Relaxed structures from a DFT study of these cases:
- an O vacancy with added Cl near the interface of amorphous SiO2 on amorphous InGaZnO4 (model 2)
- an O vacancy near the interface of amorphous SiO2 on amorphous InGaZnO4 (model 2)

They can include metastable forms and reference structures, such as a clean host or a free molecule. Learned potentials proposed many of the starting structures, and made any amorphous part.

A periodic cell (ClGa20In20O149Si35Zn20, net moment 1 μB), relaxed in r2SCAN:
245
Lattice="11 0 0 0 11 0 0 0 26.7144" pbc="T T T"
In 8.408 5.898 0.13
In 0.057 9.043 0.121
Zn 9.062 1.165 0.223
O 7.049 1.518 0.164
O 3.555 9.091 0.207
O 7.261 4.028 0.528
Zn 10.714 3.571 0.599
O 6.696 7.023 0.773
O 6.829 9.62 0.983
O 9.783 10.555 1.001
Ga 2.592 10.567 1.123
Zn 2.709 7.597 1.284
O 9.755 7.789 1.3
Zn 6.071 0.404 1.363
Zn 2.36 2.568 1.699
O 3.956 6.221 1.687
O 4.263 0.086 1.835
O 9.563 2.433 1.796
O 1.467 9.218 1.831
O 1.021 4.089 2.009
O 9.069 5.327 2.1
O 1.637 0.876 2.169
In 8.514 9.195 2.273
Zn 10.579 0.722 2.435
Zn 10.7 6.521 2.377
In 7.866 3.417 2.542
In 5.706 6.643 2.595
O 3.563 3.325 2.921
O 1.48 6.834 2.926
O 6.56 1.853 3.177
In 2.809 5.221 3.165
O 7.46 7.601 3.467
Ga 4.524 10.21 3.46
O 8.907 10.785 3.533
O 6.716 5.013 3.611
Ga 1.608 8.574 3.639
In 0.01 3.574 3.748
O 3.516 8.699 3.696
Ga 8.466 5.947 3.839
O 6.324 10.139 3.766
Zn 4.787 2.321 3.967
O 0.124 1.61 4.239
Zn 1.889 0.81 4.264
Ga 7.325 0.613 4.408
O 9.097 4.04 4.377
O 4.4 6.206 4.423
O 10.044 6.71 4.42
O 3.829 0.581 4.489
O 0.886 9.989 4.615
O 1.514 4.594 5.039
Zn 10.059 0.077 5.128
Zn 6.847 8.634 5.105
Ga 5.695 5.078 5.292
O 1.764 7.738 5.531
Ga 3.679 7.657 5.458
O 8.587 1.325 5.596
O 4.549 3.561 5.56
O 4.992 8.953 5.957
Ga 2.733 3.552 6.075
In 0.231 6.275 6.086
O 6.612 6.681 6.089
O 8.245 9.553 6.104
O 6.139 0.918 6.176
O 2.305 1.742 6.251
In 8.995 3.21 6.376
O 7.006 4.178 6.376
Ga 1.04 9.436 6.449
In 4.271 0.001 6.482
O 10.92 10.92 6.924
O 9.509 5.27 7.104
O 3.928 6.633 7.056
Zn 7.826 0.346 7.242
Zn 6.093 2.638 7.197
O 2.644 9.82 7.241
Ga 7.692 5.751 7.287
Ga 0.832 1.441 7.385
O 10.832 2.974 7.388
O 10.826 8.25 7.399
Zn 5.549 7.68 7.466
Ga 9.023 8.792 7.544
O 2.758 4.04 7.838
O 8.01 2.207 8.08
O 1.025 6.035 8.176
Ga 2.918 5.846 8.342
O 8.166 7.362 8.331
O 4.358 0.532 8.543
Zn 10.887 4.47 8.625
Zn 3.278 2.433 8.811
O 8.361 10.083 8.777
O 5.334 3.002 8.921
O 7.095 5.23 9.03
O 5.396 8.685 9.016
O 1.588 1.397 9.063
In 3.508 9.612 9.13
Ga 0.602 7.729 9.176
O 2.51 7.691 9.604
Ga 8.551 2.633 9.76
Ga 5.565 4.574 9.835
Ga 8.659 6.099 9.777
O 4.025 5.619 9.855
O 0.453 9.489 9.943
Zn 9.835 10.535 9.983
O 9.428 4.316 10.083
O 10.273 7.001 10.214
In 7.057 8.937 10.187
In 5.208 1.211 10.346
O 9.884 1.457 10.268
Ga 0.654 1.917 10.537
O 3.65 2.56 10.778
O 7.219 1.98 10.938
O 0.977 3.7 10.985
O 3.463 10.488 11.039
Ga 3.543 7.011 11.14
O 7.825 7.11 11.114
O 6.067 10.5 11.334
Ga 2.732 3.842 11.636
O 8.768 9.708 11.567
O 5.89 4.698 11.697
In 1.531 9.935 11.652
O 5.156 7.804 11.796
O 0.936 0.901 12.022
Zn 10.43 4.422 12.087
In 9.666 7.816 12.182
In 7.681 0.359 12.327
O 2.91 5.6 12.297
O 2.639 8.198 12.392
Zn 6.743 3.231 12.47
In 6.518 6.465 12.607
In 4.425 9.609 12.715
O 8.591 3.537 12.948
O 10.733 6.148 12.857
Zn 1.432 6.843 13.213
O 0.259 8.992 13.256
O 2.981 3.204 13.372
O 6.295 1.688 13.513
O 8.162 7.287 13.743
In 1.554 1.702 13.829
O 10.856 2.972 13.804
O 2.362 10.549 13.847
O 9.047 0.935 13.965
Si 9.323 2.68 14.094
O 5.607 10.355 14.249
In 3.532 4.933 14.285
O 5.343 6.097 14.373
Si 1.104 9.726 14.449
Si 5.7 0.869 14.797
O 8.843 9.432 15.024
O 0.13 10.873 15.079
O 2.233 6.322 15.151
Si 8.204 7.94 15.214
Si 9.528 10.873 15.19
O 4.277 1.416 15.342
O 8.66 2.9 15.566
O 4.074 8.122 15.561
O 1.829 2.337 15.734
Si 5.352 7.133 15.654
O 6.673 8.022 15.732
O 1.469 8.74 15.655
Si 2.579 7.646 16.038
O 6.709 1.126 16.062
Si 3.312 2.332 16.244
O 4.025 3.891 16.206
O 9.034 7.066 16.299
O 9.157 0.533 16.599
Si 8.095 1.761 16.6
O 5.175 6.156 16.924
Si 4.767 4.694 17.459
O 2.602 7.552 17.638
O 3.278 1.966 17.802
Si 8.896 6.49 17.812
O 6.053 3.877 17.913
O 8.437 4.947 17.87
O 8.062 2.356 18.088
O 0.817 0.878 18.528
O 10.317 6.63 18.54
Si 7.532 3.803 18.573
O 3.748 4.839 18.673
Cl 7.47 7.56 18.791
Si 2.105 1.848 18.906
Si 2.711 7.997 19.193
O 1.511 3.287 19.343
O 3.084 9.55 19.435
O 9.93 9.871 19.462
Si 10.935 0.15 19.7
O 3.84 7.126 19.932
O 1.319 7.613 19.889
Si 10.969 6.764 20.021
O 2.956 1.155 20.102
Si 3.936 5.535 20.136
O 7.504 3.897 20.178
O 10.025 1.276 20.457
O 0.242 5.271 20.602
Si 2.652 10.641 20.575
Si 1.386 4.121 20.731
O 5.401 5.305 20.692
O 1.057 10.546 20.71
Si 9.436 9.169 20.891
O 9.991 7.655 20.951
O 2.782 4.889 21.055
O 7.843 9.206 21.211
Si 6.595 4.502 21.394
Si 9.452 0.813 21.916
O 1.119 3.014 21.871
O 7.83 0.721 22.022
O 9.946 10.238 22.049
O 3.314 10.423 21.996
O 5.911 3.324 22.253
O 7.43 5.53 22.279
Si 7.339 10.193 22.419
O 5.762 9.975 22.499
O 10.063 1.808 23.019
Si 4.447 10.682 23.096
Si 0.538 2.44 23.257
O 4.845 1.214 23.369
O 9.696 5.169 23.448
O 8.722 7.551 23.446
Si 5.334 2.721 23.621
Si 8.29 5.988 23.573
O 7.965 9.956 23.901
O 1.418 1.324 24.05
O 3.995 3.476 24.192
O 0.561 3.639 24.316
O 1.008 6.145 24.304
Si 8.905 8.768 24.499
O 3.889 10.038 24.455
Si 10.839 5.05 24.558
O 6.502 2.871 24.744
O 3.299 7.441 24.836
O 10.391 9.152 24.901
O 7.58 5.694 24.961
Si 2.134 6.47 25.42
Si 4.045 8.763 25.427
O 5.637 8.481 25.482
Si 1.253 1.331 25.681
Si 3.509 3.604 25.732
O 2.809 5.043 25.93
O 8.188 8.286 25.895
O 10.27 5.04 26.094
O 10.82 1.885 26.202
O 2.419 2.443 26.264
O 1.596 10.877 26.277
Si 6.417 2.961 26.367
O 1.368 7.215 26.626
Si 6.747 8.401 26.623
O 4.809 3.23 26.665

A periodic cell (ClGa20In20O149Si35Zn20, net moment 1 μB), relaxed in r2SCAN:
245
Lattice="11 0 0 0 11 0 0 0 26.7144" pbc="T T T"
O 6.977 1.51 0.131
In 8.386 5.87 0.113
In 10.983 9.043 0.067
Zn 9.007 1.174 0.21
O 3.507 9.068 0.165
O 7.215 4.016 0.534
Zn 10.689 3.553 0.593
O 6.66 6.97 0.738
O 6.764 9.554 0.916
O 9.72 10.552 0.963
Zn 5.917 0.281 1.067
Ga 2.526 10.542 1.089
Zn 2.653 7.579 1.25
O 9.697 7.794 1.262
Zn 2.322 2.554 1.703
O 3.926 6.227 1.666
O 4.207 0.077 1.778
O 9.518 2.423 1.768
O 1.412 9.199 1.8
O 0.994 4.082 1.993
O 1.591 0.857 2.137
O 9.056 5.333 2.084
In 8.46 9.22 2.242
Zn 10.675 6.559 2.348
Zn 10.532 0.724 2.421
In 7.856 3.437 2.55
In 5.679 6.658 2.577
O 3.508 3.317 2.94
O 1.457 6.84 2.918
In 2.794 5.23 3.151
O 6.565 1.949 3.262
O 7.438 7.629 3.432
Ga 4.532 10.238 3.422
O 8.907 10.803 3.505
O 6.711 5.053 3.609
Ga 1.601 8.592 3.615
O 3.511 8.727 3.66
O 6.331 10.165 3.728
In 0.016 3.59 3.759
Ga 8.454 5.979 3.817
Zn 4.79 2.359 3.963
Zn 1.883 0.821 4.231
O 0.117 1.62 4.222
O 3.828 0.601 4.447
Ga 7.323 0.647 4.381
O 9.099 4.067 4.364
O 4.397 6.23 4.4
O 10.027 6.752 4.396
O 0.886 10.005 4.6
O 1.518 4.622 5.03
Zn 10.052 0.072 5.117
Zn 6.853 8.667 5.082
Ga 5.697 5.117 5.289
Ga 3.688 7.689 5.428
O 1.773 7.77 5.513
O 8.589 1.323 5.595
O 4.556 3.596 5.56
O 4.992 8.987 5.931
In 0.238 6.317 6.048
Ga 2.74 3.569 6.057
O 6.627 6.726 6.087
O 8.278 9.557 6.067
O 6.137 0.941 6.168
O 2.326 1.754 6.217
In 8.98 3.221 6.348
O 7.008 4.218 6.37
Ga 1.061 9.458 6.439
In 4.262 0.048 6.457
O 10.933 10.933 6.912
O 3.946 6.653 7.022
O 9.525 5.295 7.064
Zn 7.812 0.371 7.233
Zn 6.087 2.669 7.182
O 2.657 9.86 7.238
O 10.85 2.982 7.304
Ga 7.711 5.788 7.27
Ga 0.854 1.453 7.351
Zn 5.543 7.724 7.446
O 10.858 8.287 7.429
Ga 9.054 8.839 7.526
O 2.771 4.051 7.822
O 7.992 2.249 8.07
O 1.059 6.075 8.133
Ga 2.94 5.862 8.308
O 8.237 7.393 8.338
O 4.399 0.577 8.53
Zn 10.928 4.493 8.489
O 8.366 10.121 8.742
Zn 3.312 2.459 8.816
O 5.373 3.032 8.934
O 1.625 1.42 9.026
O 7.106 5.282 9.015
O 5.418 8.707 9.013
In 3.538 9.668 9.124
Ga 0.646 7.754 9.196
O 2.548 7.743 9.592
Ga 8.565 2.671 9.741
Ga 5.581 4.623 9.825
O 4.031 5.648 9.824
Ga 8.673 6.134 9.753
Zn 9.851 10.581 9.949
O 9.466 4.357 10.006
O 9.935 1.507 10.104
O 0.426 9.462 10.057
In 7.082 8.934 10.188
In 5.255 1.267 10.349
O 10.398 6.86 10.259
Ga 0.662 2.03 10.447
O 3.688 2.594 10.799
O 1.103 3.829 10.765
O 7.325 2.079 11.037
O 3.503 10.576 11.016
Ga 3.617 7.071 11.118
O 7.904 7.111 11.13
O 6.111 10.552 11.293
Zn 10.786 5.047 11.489
O 8.771 9.722 11.478
Ga 2.803 3.933 11.595
O 5.834 4.742 11.679
In 1.575 10.084 11.692
O 5.265 7.796 11.783
O 0.872 1.049 11.96
In 9.68 7.94 12.213
O 2.917 5.704 12.256
In 7.685 0.356 12.372
O 2.736 8.32 12.366
Zn 6.677 3.289 12.517
In 4.504 9.628 12.645
In 6.636 6.412 12.664
O 10.793 6.292 12.891
Zn 1.475 7.081 13.259
O 0.316 9.043 13.311
O 2.77 3.356 13.362
O 8.104 4.401 13.379
O 6.209 1.744 13.489
O 10.477 3.094 13.621
O 8.141 7.513 13.744
In 1.273 1.873 13.789
O 2.277 10.739 13.79
O 8.77 0.504 14.039
Si 9.105 3.511 14.22
O 5.562 10.393 14.231
In 3.499 5.05 14.254
O 5.349 6.17 14.4
Si 1.102 9.885 14.488
Si 5.625 0.915 14.766
O 2.259 6.507 15.111
O 0.075 10.982 15.101
O 4.186 1.475 15.267
Si 8.274 7.858 15.315
Si 9.465 10.781 15.272
O 9.115 9.217 15.477
O 8.452 2.954 15.559
O 1.714 2.427 15.669
Si 5.399 7.151 15.727
O 4.164 8.196 15.675
O 1.592 8.946 15.694
O 6.762 7.965 15.895
O 6.589 1.147 16.069
Si 2.632 7.784 16.062
Si 3.21 2.383 16.156
O 3.937 3.942 16.165
O 9.015 6.696 16.152
O 9.09 0.567 16.631
Si 7.996 1.741 16.578
Cl 10.874 4.507 16.572
O 5.163 6.144 16.967
Si 9.515 5.791 17.377
Si 4.692 4.687 17.45
O 3.165 1.985 17.707
O 2.557 7.582 17.652
O 5.949 3.831 17.922
O 8.289 4.995 18.039
O 7.99 2.352 18.066
O 0.735 0.875 18.47
O 10.261 6.665 18.485
Si 7.418 3.755 18.603
O 3.657 4.839 18.653
Si 2.022 1.848 18.836
Si 2.648 7.997 19.215
O 1.427 3.276 19.304
O 9.873 9.851 19.398
O 3.035 9.542 19.472
Si 10.856 0.146 19.64
O 1.243 7.615 19.891
O 2.897 1.162 20.018
Si 10.895 6.752 19.973
O 3.76 7.106 19.956
Si 3.854 5.512 20.125
O 7.384 3.784 20.209
O 9.931 1.255 20.406
O 0.161 5.253 20.545
Si 2.578 10.674 20.554
Si 1.303 4.098 20.695
O 5.324 5.27 20.67
O 0.981 10.578 20.671
Si 9.354 9.146 20.811
O 9.879 7.624 20.875
O 2.698 4.858 21.039
O 7.751 9.176 21.091
Si 6.492 4.448 21.397
O 1.028 2.982 21.828
Si 9.37 0.778 21.864
O 7.748 0.681 21.964
O 9.852 10.197 21.986
O 3.211 10.529 21.999
O 5.784 3.284 22.252
O 7.339 5.469 22.279
Si 7.247 10.147 22.32
O 5.662 9.96 22.39
O 9.993 1.753 22.979
Si 4.386 10.667 23.071
Si 0.466 2.397 23.218
O 9.627 5.109 23.418
O 8.676 7.496 23.391
O 4.837 1.162 23.454
Si 8.227 5.94 23.549
Si 5.262 2.696 23.642
O 7.856 9.878 23.805
O 1.352 1.291 24.021
O 3.91 3.437 24.194
O 0.501 3.597 24.276
O 0.935 6.108 24.279
Si 8.835 8.732 24.426
O 3.837 9.965 24.402
Si 10.775 5.002 24.525
O 6.437 2.91 24.745
O 3.228 7.385 24.812
O 10.308 9.155 24.841
O 7.539 5.67 24.952
Si 2.053 6.433 25.402
O 5.574 8.402 25.439
Si 3.985 8.704 25.389
Si 1.188 1.305 25.652
Si 3.433 3.577 25.732
O 8.134 8.25 25.831
O 2.719 5.009 25.931
O 10.223 4.997 26.067
O 10.764 1.87 26.176
O 1.526 10.844 26.242
O 2.36 2.401 26.253
Si 6.353 2.973 26.369
O 1.296 7.201 26.601
Si 6.699 8.326 26.564
O 4.742 3.225 26.668

A periodic cell (ClGa20In20O149Si35Zn20, net moment 1 μB), relaxed in r2SCAN:
245
Lattice="11 0 0 0 11 0 0 0 26.7144" pbc="T T T"
In 8.406 5.851 0.117
In 10.99 9.044 0.064
Zn 9.015 1.175 0.228
O 6.983 1.498 0.152
O 3.516 9.071 0.155
O 7.227 4.008 0.548
Zn 10.711 3.541 0.613
O 6.68 6.956 0.732
O 6.794 9.54 0.906
Zn 5.916 0.246 1.05
O 9.737 10.554 0.972
Ga 2.534 10.539 1.099
Zn 2.663 7.585 1.256
O 9.708 7.8 1.266
Zn 2.334 2.556 1.741
O 3.946 6.244 1.679
O 4.217 0.071 1.786
O 9.527 2.423 1.774
O 1.426 9.195 1.807
O 1.009 4.084 2.01
O 1.605 0.855 2.15
O 9.073 5.34 2.099
In 8.48 9.236 2.255
Zn 10.549 0.737 2.438
Zn 10.689 6.574 2.363
In 7.883 3.451 2.577
In 5.705 6.668 2.585
O 1.474 6.848 2.929
O 3.523 3.331 2.967
In 2.82 5.249 3.173
O 6.588 1.985 3.306
O 7.459 7.646 3.438
Ga 4.551 10.256 3.442
O 8.928 10.828 3.516
O 6.737 5.073 3.633
Ga 1.617 8.6 3.63
O 3.527 8.746 3.676
O 6.355 10.191 3.731
In 0.046 3.618 3.793
Ga 8.477 5.995 3.839
Zn 4.813 2.386 3.996
O 0.142 1.643 4.235
Zn 1.906 0.837 4.255
Ga 7.349 0.672 4.405
O 9.128 4.089 4.397
O 4.423 6.252 4.413
O 10.05 6.762 4.421
O 3.854 0.621 4.468
O 0.905 10.021 4.607
Zn 10.071 0.094 5.132
O 1.539 4.652 5.058
Zn 6.875 8.685 5.089
Ga 5.723 5.144 5.317
Ga 3.706 7.709 5.441
O 1.791 7.783 5.527
O 8.622 1.36 5.617
O 4.579 3.626 5.586
O 5.019 9.008 5.935
Ga 2.764 3.605 6.083
In 0.247 6.336 6.096
O 6.651 6.749 6.112
O 8.309 9.573 6.057
O 6.171 0.964 6.194
O 2.34 1.793 6.221
In 9.018 3.262 6.393
O 7.031 4.244 6.404
Ga 1.081 9.482 6.447
In 4.301 0.063 6.478
O 10.963 10.964 6.92
O 3.974 6.672 7.034
O 9.542 5.332 7.142
Zn 7.854 0.406 7.249
Zn 6.122 2.691 7.222
O 2.685 9.878 7.237
Ga 7.722 5.813 7.316
Ga 0.875 1.489 7.358
O 10.877 3.028 7.381
O 10.871 8.307 7.424
Zn 5.557 7.761 7.466
Ga 9.064 8.846 7.524
O 2.8 4.08 7.852
O 8.023 2.286 8.096
O 1.086 6.104 8.176
Ga 2.974 5.897 8.334
O 8.204 7.443 8.376
O 4.421 0.612 8.551
Zn 0.001 4.512 8.626
O 8.405 10.154 8.729
Zn 3.354 2.478 8.819
O 1.671 1.424 9.02
O 5.417 3.046 8.986
O 5.42 8.752 9.029
O 7.163 5.282 9.064
In 3.528 9.717 9.142
Ga 0.673 7.798 9.206
O 2.589 7.756 9.589
Ga 8.599 2.705 9.764
O 4.082 5.662 9.843
Ga 8.724 6.166 9.796
Ga 5.633 4.635 9.881
Zn 9.917 10.579 9.915
O 0.557 9.557 9.99
O 9.959 1.514 10.1
O 9.485 4.383 10.132
O 10.36 7.032 10.247
In 7.127 8.947 10.158
In 5.262 1.296 10.402
Ga 0.695 2.015 10.429
O 3.678 2.619 10.812
O 1.068 3.831 10.761
O 3.523 10.624 11.043
O 7.381 2.132 11.079
Ga 3.637 7.098 11.109
O 7.897 7.121 11.168
O 6.161 10.57 11.285
O 8.827 9.73 11.441
Ga 2.779 3.972 11.567
O 5.889 4.732 11.737
In 1.591 10.107 11.727
Zn 10.644 4.696 11.831
O 5.275 7.801 11.787
O 0.861 1.063 11.965
O 2.914 5.739 12.234
In 9.677 7.917 12.217
In 7.771 0.391 12.312
O 2.739 8.35 12.367
Zn 6.801 3.323 12.615
In 4.55 9.632 12.609
In 6.637 6.429 12.702
O 10.784 6.252 12.887
Zn 1.459 7.084 13.192
O 2.684 3.423 13.342
O 0.283 9.041 13.3
O 6.196 1.733 13.437
O 10.396 3.154 13.486
O 8.088 4.493 13.613
In 1.258 1.892 13.787
O 8.152 7.487 13.807
O 2.173 10.784 13.851
O 8.555 0.231 14.128
In 3.472 5.094 14.23
O 5.415 10.421 14.26
Si 9.195 3.663 14.405
O 5.28 6.253 14.399
Si 1.003 9.899 14.51
Si 5.559 0.952 14.716
O 2.189 6.515 15.1
O 10.955 10.983 15.117
O 4.127 1.593 15.168
Si 9.374 10.661 15.348
Si 8.151 7.876 15.369
O 8.555 2.788 15.582
O 9.183 9.075 15.617
O 1.665 2.546 15.659
Si 5.295 7.265 15.701
O 4.032 8.266 15.661
O 1.457 8.944 15.721
O 6.614 8.164 15.792
Cl 10.617 4.783 15.913
O 6.483 1.185 16.047
Si 3.178 2.463 16.116
Si 2.524 7.797 16.055
O 3.933 4.013 16.157
O 8.567 6.69 16.395
Si 7.922 1.65 16.582
O 8.944 0.417 16.704
O 5.11 6.262 16.961
Si 4.726 4.768 17.413
Si 9.43 5.78 17.357
O 3.15 1.994 17.648
O 2.481 7.559 17.646
O 6.062 3.989 17.801
O 7.862 2.228 18.087
O 8.546 4.75 18.168
O 10.452 6.521 18.322
O 0.727 0.866 18.422
Si 7.422 3.671 18.615
O 3.736 4.803 18.663
Si 2.016 1.839 18.783
Si 2.62 7.981 19.203
O 1.413 3.267 19.259
O 9.88 9.829 19.332
O 3.027 9.522 19.454
Si 10.856 0.128 19.594
Si 10.903 6.697 19.892
O 3.737 7.086 19.929
O 1.22 7.608 19.905
O 2.9 1.153 19.955
Si 3.859 5.498 20.13
O 7.288 3.721 20.207
O 9.927 1.222 20.374
O 0.15 5.22 20.519
Si 2.581 10.675 20.52
O 0.984 10.579 20.631
Si 1.294 4.064 20.669
O 5.307 5.298 20.744
O 9.778 7.551 20.676
Si 9.325 9.105 20.72
O 2.684 4.833 21.01
O 7.729 9.154 21.032
Si 6.466 4.422 21.423
Si 9.39 0.718 21.834
O 1.032 2.943 21.8
O 7.769 0.644 21.941
O 9.853 10.123 21.914
O 3.22 10.56 21.965
O 5.759 3.264 22.28
O 7.373 5.415 22.274
Si 7.248 10.114 22.284
O 5.661 9.95 22.362
O 10.033 1.674 22.954
Si 4.386 10.65 23.056
Si 0.488 2.354 23.203
O 9.655 5.074 23.411
O 8.718 7.46 23.361
O 4.846 1.131 23.486
Si 8.258 5.906 23.54
Si 5.256 2.669 23.674
O 7.866 9.828 23.759
O 1.379 1.268 24.027
O 3.904 3.409 24.222
O 0.516 3.562 24.251
O 0.957 6.075 24.289
Si 8.854 8.7 24.4
O 3.823 9.912 24.359
Si 10.796 4.967 24.524
O 6.436 2.895 24.768
O 3.251 7.347 24.831
O 10.318 9.142 24.828
O 7.571 5.652 24.946
Si 2.064 6.411 25.421
O 5.588 8.404 25.438
Si 3.994 8.685 25.385
Si 1.195 1.294 25.66
Si 3.436 3.557 25.762
O 8.148 8.224 25.804
O 2.721 4.987 25.963
O 10.24 4.965 26.064
O 10.77 1.863 26.174
O 2.365 2.382 26.274
O 1.526 10.831 26.252
Si 6.36 2.961 26.394
O 1.304 7.195 26.607
Si 6.722 8.31 26.555
O 4.748 3.212 26.694

A periodic cell (ClGa20In20O149Si35Zn20, charge -1), relaxed in r2SCAN:
245
Lattice="11 0 0 0 11 0 0 0 26.7144" pbc="T T T"
O 6.975 1.478 0.139
In 8.368 5.827 0.108
In 10.994 9.035 0.099
Zn 9.008 1.167 0.232
O 3.515 9.074 0.173
O 7.222 3.981 0.538
Zn 10.689 3.546 0.625
O 6.656 6.943 0.746
O 6.788 9.534 0.932
O 9.731 10.552 0.985
Zn 5.932 0.256 1.106
Ga 2.536 10.541 1.119
Zn 2.664 7.582 1.271
O 9.718 7.809 1.309
Zn 2.321 2.557 1.739
O 3.936 6.231 1.682
O 4.217 0.068 1.808
O 9.51 2.414 1.778
O 1.43 9.194 1.823
O 0.992 4.079 2.021
O 9.049 5.332 2.091
O 1.601 0.856 2.163
In 8.477 9.227 2.278
Zn 10.538 0.736 2.449
Zn 10.679 6.55 2.376
In 7.864 3.435 2.58
In 5.689 6.659 2.6
O 3.53 3.33 2.942
O 1.467 6.838 2.933
In 2.811 5.238 3.182
O 6.568 1.955 3.294
O 7.448 7.631 3.449
Ga 4.542 10.243 3.462
O 8.915 10.824 3.529
O 6.719 5.052 3.627
Ga 1.607 8.585 3.644
O 3.519 8.734 3.686
O 6.346 10.178 3.741
In 0.036 3.611 3.808
Ga 8.46 5.976 3.841
Zn 4.792 2.374 3.997
O 0.13 1.634 4.242
Zn 1.892 0.829 4.272
Ga 7.331 0.663 4.426
O 9.108 4.067 4.391
O 4.409 6.24 4.409
O 10.042 6.734 4.417
O 3.84 0.611 4.482
O 0.893 10.011 4.612
Zn 10.057 0.081 5.144
O 1.531 4.638 5.064
Zn 6.868 8.671 5.103
Ga 5.703 5.121 5.316
Ga 3.699 7.699 5.448
O 1.779 7.771 5.53
O 8.613 1.348 5.627
O 4.549 3.616 5.577
O 5.015 8.996 5.945
Ga 2.747 3.601 6.111
In 0.226 6.321 6.108
O 6.635 6.716 6.09
O 8.301 9.563 6.069
O 6.166 0.947 6.193
O 2.332 1.785 6.238
In 9.021 3.243 6.405
O 7.016 4.207 6.387
In 4.292 0.054 6.491
Ga 1.066 9.469 6.453
O 10.955 10.955 6.924
O 3.973 6.651 7.015
O 9.529 5.3 7.106
Zn 6.132 2.666 7.24
O 2.674 9.865 7.237
Zn 7.851 0.378 7.269
Ga 7.714 5.779 7.292
Ga 0.873 1.467 7.383
O 10.883 3.009 7.391
O 10.849 8.296 7.412
Zn 5.567 7.726 7.47
Ga 9.031 8.82 7.549
O 2.788 4.089 7.875
O 8.025 2.254 8.103
O 1.066 6.081 8.156
Ga 2.965 5.928 8.343
O 8.162 7.396 8.329
O 4.423 0.59 8.553
Zn 0.046 4.468 8.665
Zn 3.341 2.48 8.839
O 8.364 10.112 8.755
O 1.678 1.394 9.039
O 5.389 3.032 8.978
O 7.17 5.225 9.036
O 5.408 8.713 9.032
In 3.53 9.686 9.141
Ga 0.66 7.789 9.19
O 2.573 7.718 9.534
Ga 8.604 2.669 9.777
O 4.147 5.713 9.793
Ga 8.703 6.143 9.768
Ga 5.641 4.616 9.886
O 0.519 9.544 9.992
Zn 9.85 10.541 9.969
O 9.967 1.477 10.111
O 9.486 4.357 10.091
O 10.306 7.054 10.173
In 7.045 8.91 10.256
In 5.256 1.29 10.405
Ga 0.702 1.955 10.466
O 1.064 3.786 10.73
O 3.679 2.605 10.827
O 3.512 10.578 11.027
O 7.356 2.111 11.06
Ga 3.704 7.063 11.104
O 7.885 7.085 11.148
O 6.107 10.577 11.296
O 8.76 9.707 11.477
Ga 2.742 3.91 11.608
O 5.886 4.719 11.721
In 1.589 10.066 11.704
Zn 10.589 4.627 11.808
O 5.316 7.831 11.831
O 0.92 1.039 12.024
O 2.983 5.672 12.211
In 9.677 7.903 12.195
O 2.737 8.256 12.271
In 7.671 0.371 12.374
Zn 6.882 3.346 12.604
O 10.823 6.251 12.735
In 6.696 6.387 12.739
In 4.44 9.629 12.712
Zn 1.473 7.032 13.161
O 10.241 3.18 13.277
O 0.332 8.994 13.292
O 6.181 1.794 13.444
O 2.569 3.41 13.383
O 8.107 4.662 13.438
In 0.985 2.028 13.814
O 8.201 7.542 13.794
O 2.425 10.512 13.763
O 8.885 0.576 13.915
In 3.466 5.06 14.231
O 5.589 10.439 14.203
Si 9.233 3.914 14.351
O 5.288 6.201 14.382
Si 1.148 9.834 14.457
Si 5.635 0.963 14.735
O 0.148 0.024 14.967
O 2.216 6.519 15.066
O 4.19 1.516 15.245
Si 9.519 10.879 15.184
Si 8.214 7.999 15.346
O 8.398 2.991 15.385
O 9.065 9.361 15.436
Cl 10.557 4.895 15.556
O 1.652 2.369 15.672
Si 5.337 7.196 15.696
O 4.077 8.214 15.668
O 1.49 8.931 15.745
O 6.642 8.107 15.771
O 6.632 1.16 16.013
Si 3.164 2.384 16.115
O 3.862 3.968 16.135
Si 2.555 7.77 16.057
O 8.853 6.982 16.407
O 9.194 0.721 16.518
Si 8.031 1.839 16.462
O 5.164 6.156 16.931
Si 4.658 4.7 17.411
O 2.527 7.531 17.645
O 3.139 1.998 17.674
O 5.869 3.785 17.89
O 7.998 2.415 17.968
O 8.153 5.044 18.016
Si 8.709 6.588 17.997
O 0.734 0.862 18.475
Si 7.358 3.766 18.555
O 3.641 4.871 18.63
O 10.257 6.482 18.558
Si 2.021 1.841 18.822
Si 2.63 7.964 19.202
O 1.43 3.262 19.321
O 3.006 9.518 19.436
O 9.895 9.826 19.416
Si 10.864 0.133 19.65
O 1.242 7.574 19.898
O 2.92 1.139 19.98
Si 10.905 6.692 20.017
O 3.758 7.105 19.96
Si 3.871 5.509 20.11
O 7.331 3.711 20.172
O 9.93 1.234 20.416
Si 2.591 10.657 20.526
Si 1.343 4.067 20.726
O 0.212 5.229 20.669
O 5.346 5.278 20.651
O 0.996 10.587 20.687
Si 9.375 9.115 20.826
O 9.918 7.604 20.929
O 2.754 4.814 21.043
O 7.773 9.155 21.123
Si 6.492 4.416 21.369
Si 9.39 0.756 21.88
O 1.097 2.931 21.85
O 7.769 0.661 22.006
O 9.872 10.177 22
O 3.252 10.494 21.959
O 5.762 3.288 22.258
O 7.376 5.412 22.254
O 5.692 9.937 22.43
Si 7.276 10.123 22.353
O 10.024 1.735 22.987
Si 4.395 10.646 23.064
Si 0.498 2.372 23.233
O 4.819 1.15 23.439
O 9.642 5.08 23.434
O 8.672 7.456 23.406
Si 8.232 5.894 23.542
Si 5.252 2.68 23.643
O 7.885 9.846 23.838
O 1.369 1.266 24.053
O 3.904 3.418 24.213
O 0.525 3.58 24.284
O 0.948 6.091 24.305
Si 8.85 8.684 24.447
O 3.83 9.942 24.391
Si 10.79 4.98 24.539
O 6.429 2.871 24.75
O 3.244 7.369 24.839
O 7.529 5.619 24.939
O 10.325 9.096 24.866
Si 2.064 6.421 25.428
Si 3.994 8.7 25.4
O 5.586 8.41 25.457
Si 1.192 1.295 25.682
Si 3.437 3.56 25.753
O 8.146 8.195 25.85
O 2.73 4.995 25.955
O 10.226 4.977 26.078
O 10.767 1.866 26.194
O 2.363 2.39 26.28
O 1.526 10.835 26.274
Si 6.354 2.941 26.375
O 1.308 7.191 26.624
Si 6.711 8.306 26.583
O 4.747 3.205 26.681
